Relaxed point defects in Zn2PdO4 (P4122)

Each is one defect in a periodic cell, named by the atoms that it adds and removes. Nearby atoms may have rearranged, and its site needn't be the most stable one. Unless it was free, the lattice is the bulk crystal's, which may come from another functional.

O in place of one Pd atom (O65Pd15Zn32, charge +1, atomic moments summing to 0.9 μB), loosely relaxed in r2SCAN:
112
Lattice="6.0241 6.0241 -8.4371 6.0241 -6.0241 -8.4371 -6.0241 6.0241 -8.4371" pbc="T T T"
Zn 4.609 6.047 -23.214
O 4.497 3.159 -21.219
Zn 6.012 4.622 -21.067
O 4.45 5.931 -21.149
O 7.563 3.139 -20.974
O 2.91 4.476 -19.1
Pd 1.524 3.002 -18.972
Pd 7.5 3.017 -18.966
O 6.13 4.463 -19.009
O 6.096 1.583 -18.925
O 8.908 1.556 -18.877
O 2.895 7.576 -18.883
Zn 4.497 4.482 -17.891
O 1.493 2.926 -17.027
O 7.571 2.908 -16.973
O 1.543 8.905 -16.996
O 7.535 0.166 -16.903
O 10.538 0.165 -16.85
O 3.012 0.731 -16.877
Zn 0.077 1.514 -16.87
Zn 5.948 1.517 -16.885
Pd 9.036 1.517 -16.876
O 1.579 6.141 -16.918
Pd 3.014 7.513 -16.873
O 4.448 6.14 -16.834
O 4.531 2.927 -16.725
Zn 1.528 4.482 -15.863
Zn 1.536 10.359 -15.7
O 9.165 1.557 -14.877
O 3.132 7.576 -14.865
O -0.07 1.584 -14.829
O 5.894 1.558 -14.837
Pd -1.476 3.019 -14.783
Pd 4.497 3.006 -14.779
Zn -1.406 6.043 -14.783
Zn 4.603 6.025 -14.765
O -0.103 7.631 -14.811
O 5.858 -1.514 -14.728
O 9.148 -1.515 -14.678
O 3.203 1.545 -14.678
O -0.103 4.462 -14.743
O 3.114 4.479 -14.654
O 5.898 4.454 -14.74
O -0.109 10.503 -14.725
O 3.137 -1.538 -14.617
Zn 4.55 0.056 -14.641
Zn 1.546 1.538 -13.694
Zn 7.534 1.513 -13.731
Zn 1.515 7.537 -13.698
O -1.534 3.138 -12.775
O 4.482 -2.891 -12.742
Pd 9.041 -1.481 -12.671
O 4.479 3.151 -12.747
Zn 0.012 4.622 -12.683
Zn 6.013 4.588 -12.681
O -1.57 5.913 -12.715
O 4.449 5.921 -12.689
O 7.572 -2.873 -12.566
Pd 3.01 -1.493 -12.622
Zn 6.039 -1.436 -12.633
O 1.571 -0.112 -12.599
O 4.46 -0.126 -12.607
O 7.601 -0.103 -12.625
O 7.57 3.132 -12.571
Pd 3.01 4.541 -12.647
O 1.575 5.929 -12.602
O 1.53 3.158 -12.532
Zn -1.513 1.512 -11.614
Zn 4.494 1.551 -11.58
Zn -1.545 7.564 -11.621
O -3.134 4.488 -10.698
O 2.875 -1.55 -10.63
O 6.154 -1.57 -10.574
Pd 7.521 3.024 -10.565
O 0.11 4.478 -10.588
O 2.901 4.507 -10.639
O 6.192 4.51 -10.584
O -3.204 7.571 -10.639
O 6.153 -4.467 -10.479
Zn 1.408 0.018 -10.53
Zn 7.45 0.003 -10.549
O 0.105 1.606 -10.502
O 6.145 1.593 -10.522
Pd 1.495 3.038 -10.534
Zn 1.415 6.046 -10.537
O 2.876 1.565 -10.437
Zn -1.536 4.334 -9.613
Zn 4.521 -1.496 -9.502
Zn 4.544 4.545 -9.503
O 1.583 0.133 -8.463
Zn 6.02 1.422 -8.456
O 1.538 2.921 -8.529
O -4.173 5.972 -8.495
O 4.443 0.132 -8.414
Zn 0.006 1.422 -8.421
Pd 3.013 1.526 -8.437
O -1.852 5.972 -8.383
O 4.479 -3.116 -8.341
O -1.54 2.882 -8.318
O 4.488 2.922 -8.349
Zn 1.505 -1.497 -7.377
Zn 1.482 4.546 -7.378
O -0.118 1.592 -6.353
O 3.149 1.566 -6.439
Pd -1.494 3.023 -6.312
Pd 4.529 3.039 -6.343
O 3.151 -1.548 -6.248
Zn 1.532 1.548 -5.293
Pd 3.019 -1.496 -4.258
O 1.568 -0.128 -4.268
Zn -1.51 1.511 -3.148
Zn 1.473 0.055 -2.235

Zn in place of one O atom (O63Pd16Zn33, charge +2), loosely relaxed in r2SCAN:
112
Lattice="6.0241 6.0241 -8.4371 6.0241 -6.0241 -8.4371 -6.0241 6.0241 -8.4371" pbc="T T T"
Zn 4.64 5.974 -23.264
O 4.502 3.139 -21.204
O 4.3 6.035 -21.153
Zn 6.003 4.613 -21.096
O 7.576 3.131 -20.989
O 2.876 4.421 -19.072
O 6.134 1.575 -19.043
Pd 7.496 3.03 -19.006
O 6.123 4.481 -19.05
O 2.87 1.515 -18.885
O 8.899 1.555 -18.871
O 2.904 7.555 -18.946
Zn 4.5 4.49 -17.933
Zn 5.914 1.408 -17.059
O 1.518 2.877 -16.982
O 1.549 8.919 -17.022
O 1.532 0.11 -16.907
O 7.5 0.18 -16.883
Pd 2.981 1.478 -16.882
Pd 8.973 1.518 -16.889
O 7.511 2.921 -16.95
O 1.566 6.142 -16.925
O 4.468 6.135 -16.868
Pd 3.015 7.51 -16.908
O 4.429 0.096 -16.82
O 10.403 0.126 -16.824
O 4.494 2.834 -16.82
Zn 1.515 4.512 -15.817
Zn 1.499 10.525 -15.845
O 3.128 1.5 -14.886
O 8.884 1.716 -14.855
O 3.115 7.591 -14.916
Zn 4.503 -0.033 -14.787
O -0.19 1.561 -14.801
Pd 4.609 2.896 -14.799
Zn -1.401 6.038 -14.78
Zn 4.545 5.983 -14.814
O -0.111 7.607 -14.808
Pd -1.492 9.038 -14.765
O 6.071 4.323 -14.737
O -0.128 4.415 -14.741
O 3.06 4.591 -14.672
O -0.104 10.465 -14.71
O 9.152 -1.529 -14.641
Zn 7.045 2.53 -14.574
Zn 1.49 1.539 -13.741
Zn 1.523 7.532 -13.725
Zn 8.649 1.271 -12.905
O 4.451 -2.894 -12.782
O -1.581 3.103 -12.773
O 4.509 3.147 -12.808
Pd 2.993 -1.484 -12.679
Zn 5.977 -1.46 -12.661
O 1.544 -0.103 -12.653
O 4.441 -0.087 -12.744
Pd 3.007 4.546 -12.705
Zn 0.008 4.61 -12.677
O -1.593 5.907 -12.704
O 4.426 5.943 -12.743
Pd 9.012 -1.559 -12.631
O 7.65 3.009 -12.616
O 1.547 3.138 -12.563
Zn 5.96 4.671 -12.621
O 1.571 5.92 -12.636
O 7.576 -2.957 -12.55
O 7.558 -0.228 -12.546
Zn 4.529 1.547 -11.641
Zn -1.559 7.54 -11.632
Zn 4.49 7.544 -11.618
Zn -1.348 1.603 -11.462
O 2.876 -1.529 -10.669
O -3.136 4.464 -10.671
O 2.909 4.518 -10.672
O 6.09 -1.635 -10.596
Zn 1.468 0.028 -10.593
Pd 7.509 2.993 -10.562
Pd 1.54 3.054 -10.552
O 6.128 4.427 -10.601
O 0.114 4.457 -10.603
Zn 1.429 6.023 -10.576
O 6.104 -4.486 -10.517
Pd 7.49 -3.057 -10.547
Zn 7.373 -0.085 -10.476
O 0.206 1.597 -10.458
O 2.94 1.598 -10.459
O 6.144 1.553 -10.526
Zn 4.486 -1.502 -9.5
Zn -1.512 4.499 -9.512
Zn 4.494 4.521 -9.501
Zn 5.984 -4.592 -8.451
O 1.595 0.203 -8.544
Pd 3.042 1.546 -8.46
O 1.59 2.957 -8.547
O 4.443 0.122 -8.413
Zn 6.018 1.429 -8.448
Zn 0.018 1.47 -8.413
O -1.546 2.891 -8.355
O 4.426 -3.119 -8.34
O 4.51 2.921 -8.328
Zn 1.618 -1.343 -7.51
Zn 1.504 4.548 -7.364
O 3.13 1.555 -6.452
O -0.14 1.544 -6.372
Pd 4.487 -2.99 -6.349
Pd -1.51 3.007 -6.348
O -0.142 4.483 -6.298
O 3.124 -1.509 -6.235
O -2.929 4.449 -6.242
Zn 1.504 1.481 -5.304
Pd 3.009 -1.487 -4.228
O 1.553 -0.141 -4.196
Zn 1.41 -0.018 -2.104

Zn in place of one O atom (O63Pd16Zn33, charge +4), loosely relaxed in r2SCAN:
112
Lattice="6.0241 6.0241 -8.4371 6.0241 -6.0241 -8.4371 -6.0241 6.0241 -8.4371" pbc="T T T"
Zn 4.633 5.962 -23.267
O 4.498 3.136 -21.203
Zn 5.992 4.611 -21.09
O 4.303 6.029 -21.147
O 7.572 3.134 -20.978
O 2.87 4.413 -19.067
O 6.126 1.584 -19.038
Pd 7.496 3.036 -19.003
O 6.13 4.49 -19.04
O 2.866 1.502 -18.885
O 8.893 1.554 -18.873
O 2.908 7.541 -18.926
Zn 4.501 4.516 -17.948
Zn 5.912 1.423 -17.078
O 1.502 2.858 -16.988
O 1.553 8.899 -17.011
O 1.531 0.101 -16.911
O 7.487 0.196 -16.884
Pd 2.961 1.467 -16.892
Pd 8.975 1.514 -16.894
O 7.508 2.924 -16.934
O 1.585 6.117 -16.899
Pd 3.021 7.498 -16.888
O 4.427 0.114 -16.801
O 10.392 0.119 -16.831
O 4.467 2.836 -16.811
O 4.479 6.128 -16.831
Zn 1.485 4.48 -15.845
Zn 1.48 10.511 -15.847
O 3.099 1.525 -14.892
O 8.928 1.689 -14.853
O 3.121 7.568 -14.898
Zn 4.445 -0.079 -14.788
O -0.186 1.555 -14.814
Pd 4.487 2.968 -14.817
O 6.067 4.259 -14.765
O -0.134 4.424 -14.751
Zn -1.418 6.042 -14.781
Zn 4.596 6.033 -14.792
O -0.112 7.605 -14.811
Pd -1.494 9.038 -14.763
O 3.114 4.498 -14.684
O -0.106 10.462 -14.704
O 9.148 -1.532 -14.639
Zn 7.297 2.768 -14.574
Zn 1.459 1.525 -13.721
Zn 1.512 7.55 -13.723
Zn 8.649 1.241 -12.897
O 4.446 -2.894 -12.777
O 4.437 -0.084 -12.754
O -1.567 3.105 -12.776
O 4.511 3.132 -12.81
O 4.434 5.929 -12.763
Pd 2.988 -1.487 -12.67
Zn 5.973 -1.463 -12.659
Pd -3.011 4.529 -12.653
Pd 3.01 4.537 -12.693
Zn -0.005 4.611 -12.672
O -1.601 5.908 -12.721
O 1.573 5.911 -12.655
Pd 9.009 -1.564 -12.63
O 1.539 -0.105 -12.643
O 7.67 2.991 -12.595
O 1.543 3.144 -12.57
Zn 5.958 4.651 -12.591
O 7.575 -2.961 -12.547
O 7.55 -0.239 -12.531
Zn 4.54 1.526 -11.624
Zn -1.568 7.538 -11.642
Zn 4.489 7.544 -11.619
Zn -1.354 1.605 -11.461
O 2.871 -1.526 -10.66
O -3.129 4.462 -10.663
O 2.91 4.534 -10.7
Pd 7.483 -3.064 -10.552
O 6.095 -1.637 -10.591
Zn 1.473 0.045 -10.611
Pd 1.537 3.069 -10.557
O 6.132 4.412 -10.589
O 0.115 4.475 -10.6
Zn 1.427 6.037 -10.588
O 6.104 -4.499 -10.524
Zn 7.384 -0.091 -10.47
O 6.156 1.543 -10.501
O 0.206 1.615 -10.459
O 2.941 1.619 -10.467
Pd 7.521 2.985 -10.544
Zn 4.491 -1.505 -9.501
Zn -1.506 4.506 -9.504
Zn 4.498 4.514 -9.495
O 1.58 0.254 -8.579
O 1.601 2.984 -8.559
Zn 5.969 -4.609 -8.466
Pd 3.046 1.564 -8.468
O 4.431 0.12 -8.409
Zn 6.017 1.421 -8.436
Zn 0.016 1.517 -8.42
O 4.43 -3.131 -8.346
O -1.557 2.891 -8.35
O 4.516 2.921 -8.326
Zn 1.646 -1.293 -7.602
Zn 1.496 4.56 -7.358
O 3.135 1.55 -6.46
Pd 4.501 -3.001 -6.354
O -0.112 1.569 -6.381
Pd -1.512 3.005 -6.339
O -0.156 4.49 -6.299
O 3.083 -1.549 -6.239
O -2.948 4.433 -6.234
Zn 1.527 1.479 -5.294
O 1.543 -0.163 -4.205
Zn 1.409 -0.03 -2.114

Zn in place of one O atom (O63Pd16Zn33, charge -2), loosely relaxed in r2SCAN:
112
Lattice="6.0241 6.0241 -8.4371 6.0241 -6.0241 -8.4371 -6.0241 6.0241 -8.4371" pbc="T T T"
Zn 4.58 6.015 -23.243
O 4.53 3.148 -21.234
O 4.581 5.999 -21.152
Pd 3.039 4.537 -21.106
Zn 6.08 4.592 -21.146
O 7.555 3.124 -21.009
Zn 4.31 7.522 -19.983
O 2.9 4.446 -19.097
O 6.146 4.476 -19.061
O 2.865 1.552 -19.011
O 6.122 1.599 -18.963
Pd 7.52 3.026 -19.009
O 8.929 1.564 -18.899
O 2.812 7.514 -18.852
Zn 4.496 4.393 -17.917
O 7.569 2.923 -17.004
O 1.544 8.869 -16.959
O 1.534 0.013 -16.857
O 7.579 0.134 -16.921
O 10.461 0.128 -16.852
Zn 0.026 1.397 -16.861
Zn 5.982 1.479 -16.893
Pd 9.02 1.51 -16.894
O 1.533 2.836 -16.948
O 1.567 6.086 -16.892
O 4.462 6.09 -16.903
Zn 0.007 7.411 -16.862
Pd 3.012 7.462 -16.87
O 4.498 0.029 -16.806
Pd 2.981 1.391 -16.682
O 4.422 2.823 -16.698
Zn 1.509 4.441 -15.815
Zn 1.56 10.462 -15.786
Zn 4.887 -0.136 -14.872
O 9.118 1.564 -14.887
O 3.178 7.507 -14.88
O 5.936 1.529 -14.801
O -0.18 1.626 -14.805
Zn 4.638 5.923 -14.815
Zn -1.444 6.044 -14.78
O -0.103 7.593 -14.807
Pd -1.481 9.039 -14.787
O -0.103 10.471 -14.754
O 9.187 -1.53 -14.692
Pd 4.434 2.898 -14.688
O -0.142 4.469 -14.746
O 6.03 4.556 -14.731
O 3.095 4.451 -14.634
Zn 2.745 1.06 -14.137
Zn 7.522 1.503 -13.697
Zn 1.546 7.556 -13.736
Zn 0.383 1.636 -12.962
O 1.564 0.119 -12.889
O 4.44 -0.027 -12.824
O -1.522 3.107 -12.78
Pd 3.062 -1.532 -12.676
O 4.461 3.14 -12.684
Pd -3.011 4.535 -12.652
Zn 6.051 4.592 -12.728
Zn -0.001 4.707 -12.674
O -1.584 5.929 -12.704
O 4.462 5.894 -12.697
Zn 6.039 -1.49 -12.643
O 7.58 -0.123 -12.615
Pd 3.019 4.557 -12.641
O 1.592 5.957 -12.621
O 7.549 -2.936 -12.541
O 7.582 3.116 -12.533
O 1.501 3.207 -12.534
Zn 4.55 1.518 -11.59
Zn -1.559 7.585 -11.618
O 0.131 1.577 -10.762
O 2.882 -1.518 -10.662
O 6.102 -1.583 -10.576
Zn 1.476 -0.006 -10.618
Pd 1.499 3.057 -10.556
O -3.111 4.441 -10.641
O 0.107 4.485 -10.586
O 2.905 4.531 -10.621
O 6.16 4.467 -10.602
O 6.143 -4.492 -10.463
Pd 7.526 -3.054 -10.541
Zn 7.414 -0.065 -10.536
O 2.897 1.555 -10.478
O 6.137 1.558 -10.485
Pd 7.502 3.007 -10.531
Zn -4.52 6.039 -10.507
Zn 1.413 6.061 -10.55
Zn 4.488 -1.509 -9.507
Zn -1.507 4.474 -9.478
Zn 4.551 4.527 -9.51
O 1.587 0.13 -8.561
O 1.528 2.875 -8.566
Zn 0.009 1.369 -8.475
Pd 3.016 1.505 -8.473
O 4.452 -3.114 -8.356
O 4.44 0.117 -8.42
O -1.519 2.814 -8.397
O 4.489 2.902 -8.357
Zn 1.513 -1.465 -7.407
Zn 1.591 4.503 -7.442
O 3.121 1.558 -6.462
Pd 4.48 -2.975 -6.368
O -0.065 1.484 -6.422
Pd -1.41 2.927 -6.356
O 0.02 4.32 -6.301
O 3.112 -1.497 -6.223
O -2.81 4.433 -6.248
Zn 1.506 1.495 -5.255
O -1.34 2.997 -4.381
O 1.595 -0.119 -4.155
Zn -1.457 1.478 -3.168

Zn in place of one O atom (O63Pd16Zn33, charge +3, atomic moments summing to 0.9 μB), loosely relaxed in r2SCAN:
112
Lattice="6.0241 6.0241 -8.4371 6.0241 -6.0241 -8.4371 -6.0241 6.0241 -8.4371" pbc="T T T"
Zn 4.64 5.964 -23.266
O 4.498 3.138 -21.204
Zn 5.997 4.609 -21.092
O 4.301 6.033 -21.15
O 7.575 3.131 -20.98
O 2.872 4.418 -19.07
O 6.129 1.58 -19.046
Pd 7.495 3.034 -19.002
O 6.125 4.484 -19.044
O 2.868 1.507 -18.886
O 8.895 1.554 -18.869
O 2.906 7.546 -18.932
Zn 4.499 4.503 -17.942
Zn 5.909 1.413 -17.082
O 1.509 2.861 -16.988
O 1.551 8.904 -17.016
O 1.529 0.101 -16.91
O 7.488 0.195 -16.874
Pd 2.968 1.468 -16.89
Pd 8.974 1.518 -16.889
O 7.509 2.924 -16.937
O 1.577 6.127 -16.904
Pd 3.021 7.501 -16.894
O 4.427 0.103 -16.808
O 10.394 0.122 -16.826
O 4.479 2.832 -16.814
O 4.474 6.126 -16.845
Zn 1.496 4.488 -15.847
Zn 1.488 10.514 -15.848
O 3.107 1.512 -14.89
O 8.9 1.711 -14.854
O 3.122 7.57 -14.903
Zn 4.457 -0.071 -14.789
O -0.192 1.558 -14.807
Pd 4.522 2.936 -14.811
O 6.068 4.288 -14.755
Zn -1.409 6.041 -14.78
Zn 4.592 6.012 -14.801
O -0.113 7.607 -14.806
Pd -1.494 9.04 -14.764
O -0.126 4.416 -14.746
O 3.093 4.548 -14.676
O -0.104 10.462 -14.706
O 9.149 -1.529 -14.64
Zn 7.192 2.694 -14.572
Zn 1.466 1.529 -13.727
Zn 1.517 7.545 -13.725
Zn 8.655 1.253 -12.904
O 4.449 -2.895 -12.778
O 4.437 -0.085 -12.751
O -1.576 3.104 -12.775
O 4.51 3.134 -12.808
O 4.433 5.933 -12.755
Pd 2.99 -1.487 -12.673
Zn 5.975 -1.46 -12.659
O 1.54 -0.108 -12.651
Pd 3.013 4.537 -12.696
Zn 0.003 4.612 -12.675
O -1.596 5.907 -12.71
O 1.578 5.914 -12.651
Pd 9.011 -1.561 -12.631
O 7.66 3 -12.605
O 1.547 3.141 -12.567
Zn 5.96 4.659 -12.6
O 7.575 -2.956 -12.548
O 7.554 -0.231 -12.545
Zn 4.534 1.532 -11.628
Zn -1.565 7.54 -11.639
Zn 4.489 7.544 -11.619
Zn -1.353 1.604 -11.46
O 2.874 -1.527 -10.664
O -3.131 4.46 -10.667
O 2.912 4.529 -10.691
Pd 7.486 -3.062 -10.552
O 6.093 -1.636 -10.593
Zn 1.466 0.039 -10.602
Pd 7.515 2.985 -10.552
Pd 1.537 3.064 -10.556
O 6.13 4.417 -10.594
O 0.116 4.47 -10.602
Zn 1.429 6.034 -10.585
O 6.103 -4.493 -10.523
Zn 7.379 -0.088 -10.472
O 6.151 1.545 -10.513
O 0.205 1.611 -10.463
O 2.94 1.611 -10.463
Zn 4.489 -1.502 -9.501
Zn -1.508 4.499 -9.51
Zn 4.496 4.517 -9.497
O 1.589 0.232 -8.562
O 1.597 2.976 -8.555
Zn 5.973 -4.604 -8.461
Pd 3.045 1.558 -8.464
O 4.436 0.122 -8.411
Zn 6.019 1.423 -8.439
Zn 0.019 1.493 -8.421
O -1.55 2.89 -8.35
O 4.428 -3.122 -8.342
O 4.515 2.923 -8.326
Zn 1.645 -1.31 -7.559
Zn 1.497 4.555 -7.359
O 3.131 1.556 -6.457
Pd 4.496 -2.992 -6.352
O -0.119 1.56 -6.373
Pd -1.51 3.002 -6.342
O -0.153 4.487 -6.298
O 3.11 -1.522 -6.237
O -2.943 4.432 -6.237
Zn 1.52 1.482 -5.297
Pd 3.012 -1.489 -4.221
O 1.548 -0.153 -4.2
Zn 1.408 -0.024 -2.108

Zn in place of one O atom (O63Pd16Zn33, charge -1, atomic moments summing to 1 μB), loosely relaxed in r2SCAN:
112
Lattice="6.0241 6.0241 -8.4371 6.0241 -6.0241 -8.4371 -6.0241 6.0241 -8.4371" pbc="T T T"
Zn 4.571 6.002 -23.26
O 4.508 3.141 -21.227
Pd 3.028 4.524 -21.096
Zn 6.075 4.576 -21.143
O 4.496 5.933 -21.147
O 7.566 3.126 -21.013
Zn 4.305 7.502 -19.997
O 2.915 4.463 -19.094
O 6.149 4.476 -19.069
O 2.866 1.561 -19.017
O 6.125 1.599 -18.966
Pd 1.512 2.987 -18.987
Pd 7.524 3.023 -19.011
O 8.926 1.559 -18.898
O 2.816 7.519 -18.85
Zn 4.515 4.404 -17.901
O 1.528 2.843 -16.966
O 7.57 2.92 -17.006
O 1.545 8.875 -16.963
O 1.529 0.029 -16.87
O 7.576 0.129 -16.92
O 10.462 0.126 -16.862
Zn 0.022 1.403 -16.878
Zn 5.984 1.484 -16.892
Pd 9.017 1.504 -16.897
O 1.574 6.095 -16.886
O 4.468 6.104 -16.894
Zn 0.009 7.418 -16.861
Pd 3.017 7.471 -16.866
O 4.497 0.035 -16.823
Pd 2.98 1.399 -16.693
O 4.424 2.829 -16.698
Zn 1.516 4.445 -15.815
Zn 1.542 10.476 -15.803
Zn 4.871 -0.13 -14.891
O 9.118 1.553 -14.889
O 3.177 7.518 -14.878
O 5.93 1.527 -14.794
O -0.19 1.6 -14.79
Zn 4.642 5.933 -14.803
Zn -1.431 6.035 -14.783
O -0.104 7.596 -14.804
Pd -1.484 9.034 -14.783
O 9.172 -1.541 -14.674
Pd 4.436 2.904 -14.687
O -0.136 4.451 -14.745
O 6.031 4.558 -14.73
O -0.11 10.469 -14.746
O 3.101 4.461 -14.627
Zn 2.743 1.088 -14.146
Zn 7.522 1.503 -13.7
Zn 1.546 7.549 -13.735
Zn 0.405 1.635 -12.964
O 1.581 0.113 -12.887
O 4.433 -0.028 -12.823
O -1.528 3.088 -12.777
Pd 3.054 -1.52 -12.687
O 4.464 3.142 -12.684
Pd -3.007 4.529 -12.656
Zn 6.055 4.595 -12.727
Zn 0.003 4.698 -12.682
O -1.579 5.918 -12.708
O 4.461 5.894 -12.685
O 7.597 -2.896 -12.557
Zn 6.021 -1.466 -12.634
O 7.596 -0.129 -12.607
Pd 3.02 4.556 -12.637
O 1.591 5.952 -12.618
O 7.584 3.113 -12.534
O 1.517 3.197 -12.542
Zn 4.547 1.521 -11.589
Zn -1.553 7.564 -11.614
O 0.137 1.567 -10.774
O 2.889 -1.521 -10.667
O 6.106 -1.576 -10.579
Zn 1.48 -0.017 -10.594
Pd 1.5 3.047 -10.565
O -3.111 4.441 -10.649
O 0.112 4.467 -10.597
O 2.891 4.51 -10.615
O 6.166 4.467 -10.605
O 6.154 -4.47 -10.496
Zn 7.41 -0.054 -10.522
O 2.894 1.556 -10.475
O 6.137 1.562 -10.487
Pd 7.504 3.008 -10.533
Zn -4.519 6.045 -10.516
Zn 1.406 6.057 -10.548
Zn 4.492 -1.513 -9.502
Zn -1.506 4.471 -9.486
Zn 4.553 4.519 -9.513
O 1.526 2.874 -8.57
O 1.589 0.131 -8.548
Pd 3.018 1.504 -8.47
O 4.457 -3.123 -8.35
O 4.444 0.119 -8.421
Zn 0.018 1.373 -8.448
O -1.509 2.819 -8.382
O 4.49 2.903 -8.351
Zn 1.518 -1.473 -7.402
Zn 1.575 4.502 -7.438
O 3.129 1.551 -6.463
Pd 4.481 -2.99 -6.361
O -0.071 1.503 -6.386
Pd -1.424 2.941 -6.346
O 0.007 4.329 -6.285
O -2.823 4.449 -6.262
O 3.124 -1.511 -6.226
Zn 1.528 1.494 -5.26
O -1.384 3.025 -4.371
O 1.606 -0.119 -4.162
Zn -1.472 1.487 -3.168

Zn in place of one Pd atom (O64Pd15Zn33, charge -1, atomic moments summing to 0.9 μB), loosely relaxed in r2SCAN:
112
Lattice="6.0241 6.0241 -8.4371 6.0241 -6.0241 -8.4371 -6.0241 6.0241 -8.4371" pbc="T T T"
Zn 4.617 6.028 -23.207
O 4.477 3.134 -21.21
Zn 6.017 4.602 -21.089
O 4.448 5.917 -21.133
O 7.566 3.126 -20.988
Zn 4.511 7.536 -20.042
O 2.897 4.486 -19.094
O 6.129 1.577 -18.968
Pd 7.513 3.01 -18.986
O 6.131 4.448 -19.02
O 8.915 1.543 -18.879
O 2.874 1.577 -18.935
O 2.894 7.562 -18.88
Zn 4.506 4.466 -17.897
O 1.509 2.903 -17.016
O 7.559 2.889 -16.981
O 1.544 8.906 -16.981
O 1.534 0.075 -16.916
O 7.588 0.125 -16.91
Zn 0.045 1.434 -16.866
Zn 3.013 1.444 -16.874
Zn 5.98 1.431 -16.884
Pd 9.036 1.497 -16.876
O 1.572 6.135 -16.907
Pd 3.013 7.511 -16.876
O 4.495 0.074 -16.838
O 10.486 0.127 -16.843
O 4.453 6.134 -16.845
O 4.512 2.9 -16.736
Zn 1.518 4.467 -15.855
Zn 7.534 4.511 -15.822
Zn 1.494 10.54 -15.843
O 9.158 1.544 -14.873
O 3.131 7.562 -14.872
Zn 4.543 0.028 -14.801
O -0.105 1.578 -14.783
O 3.149 1.576 -14.817
O 5.913 1.581 -14.784
Pd -1.488 3.012 -14.764
Pd 4.526 3.013 -14.758
Zn -1.413 6.025 -14.766
Zn 4.612 6.018 -14.771
O -0.113 7.605 -14.802
Pd -1.5 9.039 -14.767
O 3.109 -1.556 -14.659
O 9.148 -1.537 -14.669
O -0.106 4.449 -14.731
O 3.128 4.486 -14.658
O 5.931 4.468 -14.719
O -0.12 10.468 -14.723
Zn 1.561 1.52 -13.716
Zn 7.538 1.515 -13.713
Zn 1.515 7.536 -13.71
O 4.469 -2.897 -12.764
O -1.539 3.128 -12.763
Pd 3.006 -1.494 -12.656
Pd 9.034 -1.492 -12.66
Zn 6.019 -1.416 -12.661
O 4.443 -0.118 -12.699
O 4.487 3.143 -12.742
Pd -3.004 4.53 -12.658
Pd 3.016 4.532 -12.654
Zn 0.01 4.603 -12.663
Zn 6.031 4.607 -12.656
O -1.565 5.909 -12.698
O 4.449 5.916 -12.692
O 7.565 -2.882 -12.571
O 1.567 -0.116 -12.615
O 7.602 -0.107 -12.622
O 1.579 5.917 -12.618
O 1.55 3.133 -12.542
O 7.582 3.127 -12.55
Zn 4.508 1.513 -11.619
Zn -1.561 7.544 -11.598
O -3.107 4.468 -10.655
Pd 7.522 -3.011 -10.555
O 6.119 -1.557 -10.596
O 2.891 -1.544 -10.649
O 0.123 4.443 -10.592
O 2.902 4.487 -10.646
O 6.161 4.465 -10.591
O 6.137 -4.443 -10.53
Zn 1.415 0 -10.548
Zn 7.437 -0.006 -10.543
O 0.115 1.581 -10.513
O 6.137 1.581 -10.52
Pd 1.503 3.014 -10.547
Pd 7.527 3.014 -10.548
Zn 1.408 6.027 -10.544
O 2.899 1.541 -10.442
Zn 4.516 -1.513 -9.493
Zn -1.49 4.516 -9.471
Zn 4.534 4.522 -9.497
O 1.577 0.116 -8.476
O 1.546 2.9 -8.54
O 4.448 0.116 -8.402
Zn 0.002 1.422 -8.434
Zn 6.024 1.423 -8.444
Pd 3.013 1.497 -8.439
O 4.487 -3.133 -8.332
O -1.542 2.881 -8.333
O 4.48 2.901 -8.338
Zn 1.491 4.521 -7.381
O 3.126 1.543 -6.436
O -0.111 1.58 -6.358
Pd -1.5 3.013 -6.33
O -0.133 4.462 -6.286
O 3.134 -1.543 -6.228
Zn 1.518 1.514 -5.258
O 1.583 -0.118 -4.177
Zn -1.512 1.515 -3.164
Zn 1.483 0.029 -2.079
